Relaxed surfaces of Y5Ru2O12 (C2/m)

Miller indices refer to the conventional cell with roughly a = 12.3 Å, b = 5.8 Å, c = 7.3 Å, beta = 107.5°. A slab's termination, or an adsorbate's site, needn't be the most stable one. Unless it was free, the lattice is the bulk crystal's, which may come from another functional.

A (11-2) slab with O2H added as an adsorbate (1 H, 50 O, 8 Ru and 20 Y atoms, net moment 1 μB), relaxed in r2SCAN with the first 20 atoms held:
79
Lattice="6.7992 0 0 0.1208 11.8213 0 0 0 26.9722" pbc="T T F"
O 1.381 2.309 6.416
O 5.502 1.518 6.776
O 2.135 11.39 6.799
Ru 0.411 0.627 6.916
O 5.347 5.608 6.956
O 2.165 7.44 7.008
O 6.327 10.774 7.072
Y 4.784 3.543 7.577
Y 0.659 5.929 7.635
Y 4.305 7.491 7.635
Y 1.305 9.4 7.703
Y 4.288 11.609 7.695
O 2.594 4.415 7.996
Ru 1.608 2.668 8.277
O 3.33 1.8 8.413
O 6.791 3.738 8.44
O 6.515 7.794 8.39
O 3.528 9.548 8.368
O 0.628 1.01 8.757
O 3.829 6.564 9.511
O 4.499 3.861 9.876
O 1.153 5.813 9.879
O 1.065 9.859 9.897
O 4.752 11.657 9.908
Ru 2.873 4.902 9.952
O 1.898 3.202 10.285
Y 0.328 7.809 10.598
Y 3.227 10.065 10.592
Y 6.798 0.007 10.692
Y 3.699 1.76 10.748
Y 6.598 4.019 10.8
O 5.038 8.639 11.116
O 2.177 0.166 11.425
Ru 4.033 6.898 11.429
O 5.859 1.961 11.465
O 5.749 6.027 11.498
O 2.434 7.973 11.483
O 3.06 5.245 11.885
O 6.315 10.806 12.593
O 3.4 2.271 13.006
O 0.285 4.067 13.042
O 0.145 8.087 12.979
Ru 5.342 9.153 13.04
O 3.631 10.03 12.967
O 4.341 7.417 13.353
Y 2.67 0.217 13.663
Y 5.559 2.481 13.714
Y 2.448 4.207 13.833
Y 6.155 5.989 13.861
Y 2.25 8.247 13.859
O 0.576 1.054 14.184
Ru 6.512 11.159 14.519
O 4.766 0.373 14.592
O 4.639 4.395 14.556
O 1.511 6.202 14.559
O 1.426 10.249 14.583
O 5.557 9.5 14.954
O 1.81 3.201 15.778
O 2.469 0.488 16.028
O 5.919 2.427 16.058
O 5.864 6.506 16.09
O 2.869 8.268 16.066
Ru 0.859 1.58 16.191
O 6.794 11.654 16.467
Y 5.114 4.454 16.761
Y 1.279 6.668 16.75
Y 5.076 8.563 16.831
Y 1.929 10.126 16.829
Y 4.473 0.691 16.893
O 3.079 5.312 17.27
O 0.415 8.626 17.436
O 4.043 10.448 17.498
O 3.781 2.731 17.712
Ru 2.131 3.69 17.768
O 0.45 4.71 17.752
O 1.09 1.935 17.973
H 0.66 4.928 19.44
O 2.264 4.007 19.646
O 1.291 4.848 20.206

A (11-2) slab (48 O, 8 Ru and 20 Y atoms), relaxed in r2SCAN with the first 20 atoms held:
76
Lattice="6.7992 0 0 0.1208 11.8213 0 0 0 26.9722" pbc="T T F"
O 1.381 2.309 6.416
O 5.502 1.518 6.776
O 2.135 11.39 6.799
Ru 0.411 0.627 6.916
O 5.347 5.608 6.956
O 2.165 7.44 7.008
O 6.327 10.774 7.072
Y 4.784 3.543 7.577
Y 0.659 5.929 7.635
Y 4.305 7.491 7.635
Y 1.305 9.4 7.703
Y 4.288 11.609 7.695
O 2.594 4.415 7.996
Ru 1.608 2.668 8.277
O 3.33 1.8 8.413
O 6.791 3.738 8.44
O 6.515 7.794 8.39
O 3.528 9.548 8.368
O 0.628 1.01 8.757
O 3.829 6.564 9.511
O 4.498 3.861 9.875
Ru 2.873 4.903 9.945
O 1.153 5.813 9.878
O 1.066 9.858 9.899
O 4.752 11.656 9.909
O 1.898 3.203 10.286
Y 0.33 7.809 10.602
Y 3.227 10.064 10.595
Y 6.798 0.004 10.697
Y 3.698 1.756 10.749
Y 6.594 4.017 10.8
O 5.041 8.64 11.117
O 2.177 0.164 11.429
Ru 4.037 6.903 11.428
O 5.858 1.959 11.469
O 5.749 6.025 11.501
O 2.435 7.972 11.487
O 3.063 5.251 11.875
O 6.316 10.799 12.598
O 3.399 2.269 13.005
O 0.282 4.065 13.045
O 0.144 8.077 12.987
Ru 5.341 9.147 13.045
O 3.63 10.024 12.972
O 4.338 7.41 13.356
Y 2.663 0.212 13.673
Y 5.56 2.473 13.724
Y 2.46 4.224 13.776
Y 6.151 5.986 13.878
Y 2.249 8.241 13.872
O 0.56 1.025 14.187
Ru 6.505 11.146 14.528
O 4.759 0.368 14.598
O 4.627 4.394 14.565
O 1.513 6.192 14.575
O 1.426 10.237 14.595
O 5.549 9.485 14.963
O 1.83 3.217 15.715
O 2.466 0.49 16.034
O 5.927 2.428 16.06
O 5.85 6.502 16.106
O 2.864 8.255 16.084
Ru 0.85 1.561 16.196
O 6.784 11.634 16.477
Y 5.091 4.44 16.779
Y 1.274 6.65 16.771
Y 5.073 8.558 16.838
Y 1.92 10.121 16.838
Y 4.474 0.685 16.896
O 3.052 5.276 17.401
O 0.414 8.609 17.466
O 4.031 10.441 17.518
Ru 2.047 3.601 17.557
O 3.755 2.711 17.698
O 0.444 4.66 17.674
O 1.077 1.919 18.057

A (11-2) slab with H added as an adsorbate (1 H, 48 O, 8 Ru and 20 Y atoms, net moment 3 μB), relaxed in r2SCAN with the first 20 atoms held:
77
Lattice="6.7992 0 0 0.1208 11.8213 0 0 0 26.9722" pbc="T T F"
O 1.381 2.309 6.416
O 5.502 1.518 6.776
O 2.135 11.39 6.799
Ru 0.411 0.627 6.916
O 5.347 5.608 6.956
O 2.165 7.44 7.008
O 6.327 10.774 7.072
Y 4.784 3.543 7.577
Y 0.659 5.929 7.635
Y 4.305 7.491 7.635
Y 1.305 9.4 7.703
Y 4.288 11.609 7.695
O 2.594 4.415 7.996
Ru 1.608 2.668 8.277
O 3.33 1.8 8.413
O 6.791 3.738 8.44
O 6.515 7.794 8.39
O 3.528 9.548 8.368
O 0.628 1.01 8.757
O 3.829 6.564 9.511
O 4.494 3.856 9.876
Ru 2.871 4.905 9.944
O 1.153 5.814 9.877
O 1.068 9.859 9.898
O 4.752 11.655 9.911
O 1.897 3.204 10.291
Y 0.334 7.811 10.601
Y 3.229 10.069 10.602
Y 0.003 0 10.703
Y 3.698 1.747 10.756
Y 6.583 4.011 10.79
O 5.05 8.649 11.123
O 2.176 0.162 11.443
Ru 4.043 6.911 11.426
O 5.863 1.95 11.476
O 5.749 6.029 11.49
O 2.44 7.981 11.488
O 3.059 5.263 11.869
O 6.358 10.806 12.619
O 3.403 2.256 13.007
O 0.254 4.068 13.023
O 0.154 8.069 12.986
Ru 5.362 9.163 13.048
O 3.65 10.031 12.979
O 4.35 7.423 13.353
Y 2.683 0.212 13.714
Y 5.565 2.467 13.742
Y 2.422 4.187 13.728
Y 6.144 5.983 13.86
Y 2.258 8.232 13.864
O 0.597 1.066 14.291
O 4.571 4.404 14.516
O 4.795 0.358 14.584
O 1.507 6.187 14.568
O 1.463 10.219 14.608
Ru 6.552 11.157 14.562
O 5.58 9.492 14.966
O 1.698 3.323 15.668
O 2.512 0.463 16.052
O 5.886 2.455 16.069
O 5.843 6.437 16.104
O 2.868 8.188 16.1
Ru 0.875 1.606 16.283
O 6.83 11.619 16.5
Y 4.916 4.381 16.692
Y 1.255 6.617 16.742
Y 5.084 8.537 16.819
Y 1.948 10.107 16.838
Y 4.516 0.645 16.866
Ru 1.992 3.377 17.547
O 2.875 5.098 17.533
O 0.425 8.555 17.456
O 4.053 10.377 17.527
O 3.745 2.607 17.637
O 0.18 4.604 17.837
O 1.061 1.81 18.168
H 0.109 4.525 18.793

A (11-2) slab with H added as an adsorbate (1 H, 48 O, 8 Ru and 20 Y atoms, net moment 3 μB), relaxed in r2SCAN with the first 20 atoms held:
77
Lattice="6.7992 0 0 0.1208 11.8213 0 0 0 26.9722" pbc="T T F"
O 1.381 2.309 6.416
O 5.502 1.518 6.776
O 2.135 11.39 6.799
Ru 0.411 0.627 6.916
O 5.347 5.608 6.956
O 2.165 7.44 7.008
O 6.327 10.774 7.072
Y 4.784 3.543 7.577
Y 0.659 5.929 7.635
Y 4.305 7.491 7.635
Y 1.305 9.4 7.703
Y 4.288 11.609 7.695
O 2.594 4.415 7.996
Ru 1.608 2.668 8.277
O 3.33 1.8 8.413
O 6.791 3.738 8.44
O 6.515 7.794 8.39
O 3.528 9.548 8.368
O 0.628 1.01 8.757
O 3.829 6.564 9.511
O 4.496 3.857 9.877
Ru 2.871 4.904 9.944
O 1.154 5.814 9.877
O 1.068 9.86 9.898
O 4.751 11.654 9.912
O 1.898 3.204 10.29
Y 0.333 7.812 10.6
Y 3.227 10.069 10.602
Y 0.001 0.002 10.701
Y 3.701 1.75 10.756
Y 6.586 4.01 10.794
O 5.048 8.65 11.121
O 2.175 0.163 11.447
Ru 4.039 6.913 11.425
O 5.866 1.95 11.474
O 5.749 6.03 11.491
O 2.438 7.98 11.488
O 3.059 5.263 11.87
O 6.353 10.807 12.616
O 3.408 2.257 13.001
O 0.265 4.063 13.03
O 0.153 8.076 12.986
Ru 5.356 9.164 13.047
O 3.644 10.031 12.979
O 4.345 7.426 13.349
Y 2.677 0.217 13.706
Y 5.563 2.471 13.749
Y 2.429 4.193 13.738
Y 6.142 5.991 13.847
Y 2.256 8.227 13.878
O 0.6 1.058 14.298
O 4.594 4.421 14.508
O 4.781 0.345 14.579
O 1.496 6.175 14.578
O 1.46 10.223 14.612
Ru 6.549 11.151 14.556
O 5.573 9.493 14.964
O 1.959 3.161 15.671
O 2.497 0.46 16.092
O 5.836 2.451 16.058
O 5.778 6.496 16.079
O 2.857 8.205 16.099
Ru 0.873 1.593 16.288
O 6.806 11.612 16.504
Y 4.991 4.434 16.685
Y 4.528 0.59 16.842
Y 1.209 6.6 16.758
Y 5.066 8.539 16.822
Y 1.928 10.093 16.849
Ru 1.809 3.496 17.536
O 0.261 4.632 17.537
O 2.88 5.088 17.54
O 0.404 8.562 17.467
O 4.039 10.385 17.545
O 3.758 2.529 17.888
O 0.909 1.908 18.168
H 3.805 2.578 18.848

A (11-2) slab with H added as an adsorbate (1 H, 48 O, 8 Ru and 20 Y atoms, net moment 1 μB), relaxed in r2SCAN with the first 20 atoms held:
77
Lattice="6.7992 0 0 0.1208 11.8213 0 0 0 26.9722" pbc="T T F"
O 1.381 2.309 6.416
O 5.502 1.518 6.776
O 2.135 11.39 6.799
Ru 0.411 0.627 6.916
O 5.347 5.608 6.956
O 2.165 7.44 7.008
O 6.327 10.774 7.072
Y 4.784 3.543 7.577
Y 0.659 5.929 7.635
Y 4.305 7.491 7.635
Y 1.305 9.4 7.703
Y 4.288 11.609 7.695
O 2.594 4.415 7.996
Ru 1.608 2.668 8.277
O 3.33 1.8 8.413
O 6.791 3.738 8.44
O 6.515 7.794 8.39
O 3.528 9.548 8.368
O 0.628 1.01 8.757
O 3.829 6.564 9.511
O 4.498 3.859 9.874
Ru 2.874 4.905 9.943
O 1.154 5.814 9.879
O 1.067 9.856 9.898
O 4.748 11.656 9.906
O 1.898 3.204 10.283
Y 0.327 7.813 10.602
Y 3.231 10.066 10.596
Y 3.692 1.754 10.746
Y 6.91 11.806 10.707
Y 6.595 4.012 10.785
O 5.047 8.644 11.122
O 2.172 0.164 11.431
Ru 4.04 6.908 11.433
O 5.859 1.957 11.468
O 5.751 6.019 11.494
O 2.433 7.972 11.484
O 3.066 5.255 11.875
O 6.309 10.803 12.608
O 3.384 2.281 12.983
O 0.296 4.058 13.034
O 0.141 8.058 13.002
Ru 5.345 9.169 13.046
O 3.613 10.02 12.963
O 4.336 7.402 13.364
Y 2.648 0.19 13.669
Y 5.56 2.448 13.698
Y 2.469 4.208 13.756
Y 6.17 5.973 13.825
Y 2.243 8.263 13.833
O 0.568 1.015 14.251
O 4.693 0.456 14.603
O 4.639 4.377 14.558
O 1.526 6.186 14.582
O 1.453 10.201 14.622
Ru 6.482 11.156 14.572
O 5.489 9.527 15.005
O 1.882 3.171 15.722
O 2.464 0.413 16.138
O 5.964 2.448 16.072
O 5.863 6.473 16.077
O 2.858 8.275 16.142
Ru 0.875 1.536 16.245
O 6.757 11.662 16.603
Y 1.308 6.628 16.744
Y 5.067 8.385 16.729
Y 4.521 0.809 16.796
Y 5.104 4.429 16.751
Y 1.771 10.105 16.797
O 3.078 5.291 17.388
O 0.352 8.572 17.469
Ru 2.062 3.608 17.556
O 3.788 2.73 17.699
O 0.467 4.666 17.666
O 4.017 10.409 17.784
O 1.099 1.947 18.102
H 4.168 10.431 18.734

A (11-2) slab with H added as an adsorbate (1 H, 48 O, 8 Ru and 20 Y atoms, net moment 1 μB), relaxed in r2SCAN with the first 20 atoms held:
77
Lattice="6.7992 0 0 0.1208 11.8213 0 0 0 26.9722" pbc="T T F"
O 1.381 2.309 6.416
O 5.502 1.518 6.776
O 2.135 11.39 6.799
Ru 0.411 0.627 6.916
O 5.347 5.608 6.956
O 2.165 7.44 7.008
O 6.327 10.774 7.072
Y 4.784 3.543 7.577
Y 0.659 5.929 7.635
Y 4.305 7.491 7.635
Y 1.305 9.4 7.703
Y 4.288 11.609 7.695
O 2.594 4.415 7.996
Ru 1.608 2.668 8.277
O 3.33 1.8 8.413
O 6.791 3.738 8.44
O 6.515 7.794 8.39
O 3.528 9.548 8.368
O 0.628 1.01 8.757
O 3.829 6.564 9.511
O 4.497 3.86 9.875
Ru 2.871 4.905 9.944
O 1.152 5.812 9.879
O 1.069 9.856 9.897
O 4.753 11.656 9.904
O 1.898 3.204 10.286
Y 0.327 7.811 10.599
Y 3.235 10.065 10.594
Y 3.697 1.753 10.742
Y 6.914 11.809 10.708
Y 6.592 4.008 10.794
O 5.045 8.64 11.118
O 2.18 0.164 11.425
Ru 4.039 6.906 11.433
O 5.857 1.955 11.473
O 5.744 6.015 11.501
O 2.434 7.976 11.478
O 3.057 5.257 11.876
O 6.319 10.791 12.601
O 3.389 2.283 12.987
O 0.28 4.058 13.042
O 0.149 8.039 12.985
Ru 5.356 9.16 13.041
O 3.628 10.013 12.966
O 4.327 7.402 13.37
Y 2.665 0.198 13.662
Y 5.548 2.445 13.717
Y 2.458 4.2 13.75
Y 6.149 5.978 13.842
Y 2.225 8.263 13.812
O 0.56 1.026 14.232
O 4.712 0.414 14.608
O 4.63 4.393 14.574
O 1.513 6.168 14.582
O 1.506 10.225 14.604
Ru 6.509 11.147 14.562
O 5.586 9.472 15.001
O 1.834 3.222 15.724
O 2.46 0.503 16.069
O 5.928 2.441 16.081
O 5.868 6.534 16.128
O 2.746 8.241 16.142
Ru 0.843 1.568 16.223
O 6.802 11.656 16.584
Y 1.297 6.542 16.721
Y 4.866 8.499 16.722
Y 4.508 0.69 16.844
Y 5.091 4.434 16.766
Y 1.916 10.245 16.768
O 3.059 5.282 17.382
O 4.001 10.41 17.478
Ru 2.056 3.573 17.572
O 3.766 2.714 17.714
O 0.446 4.651 17.685
O 0.346 8.615 17.748
O 1.087 1.924 18.093
H 0.284 8.719 18.702
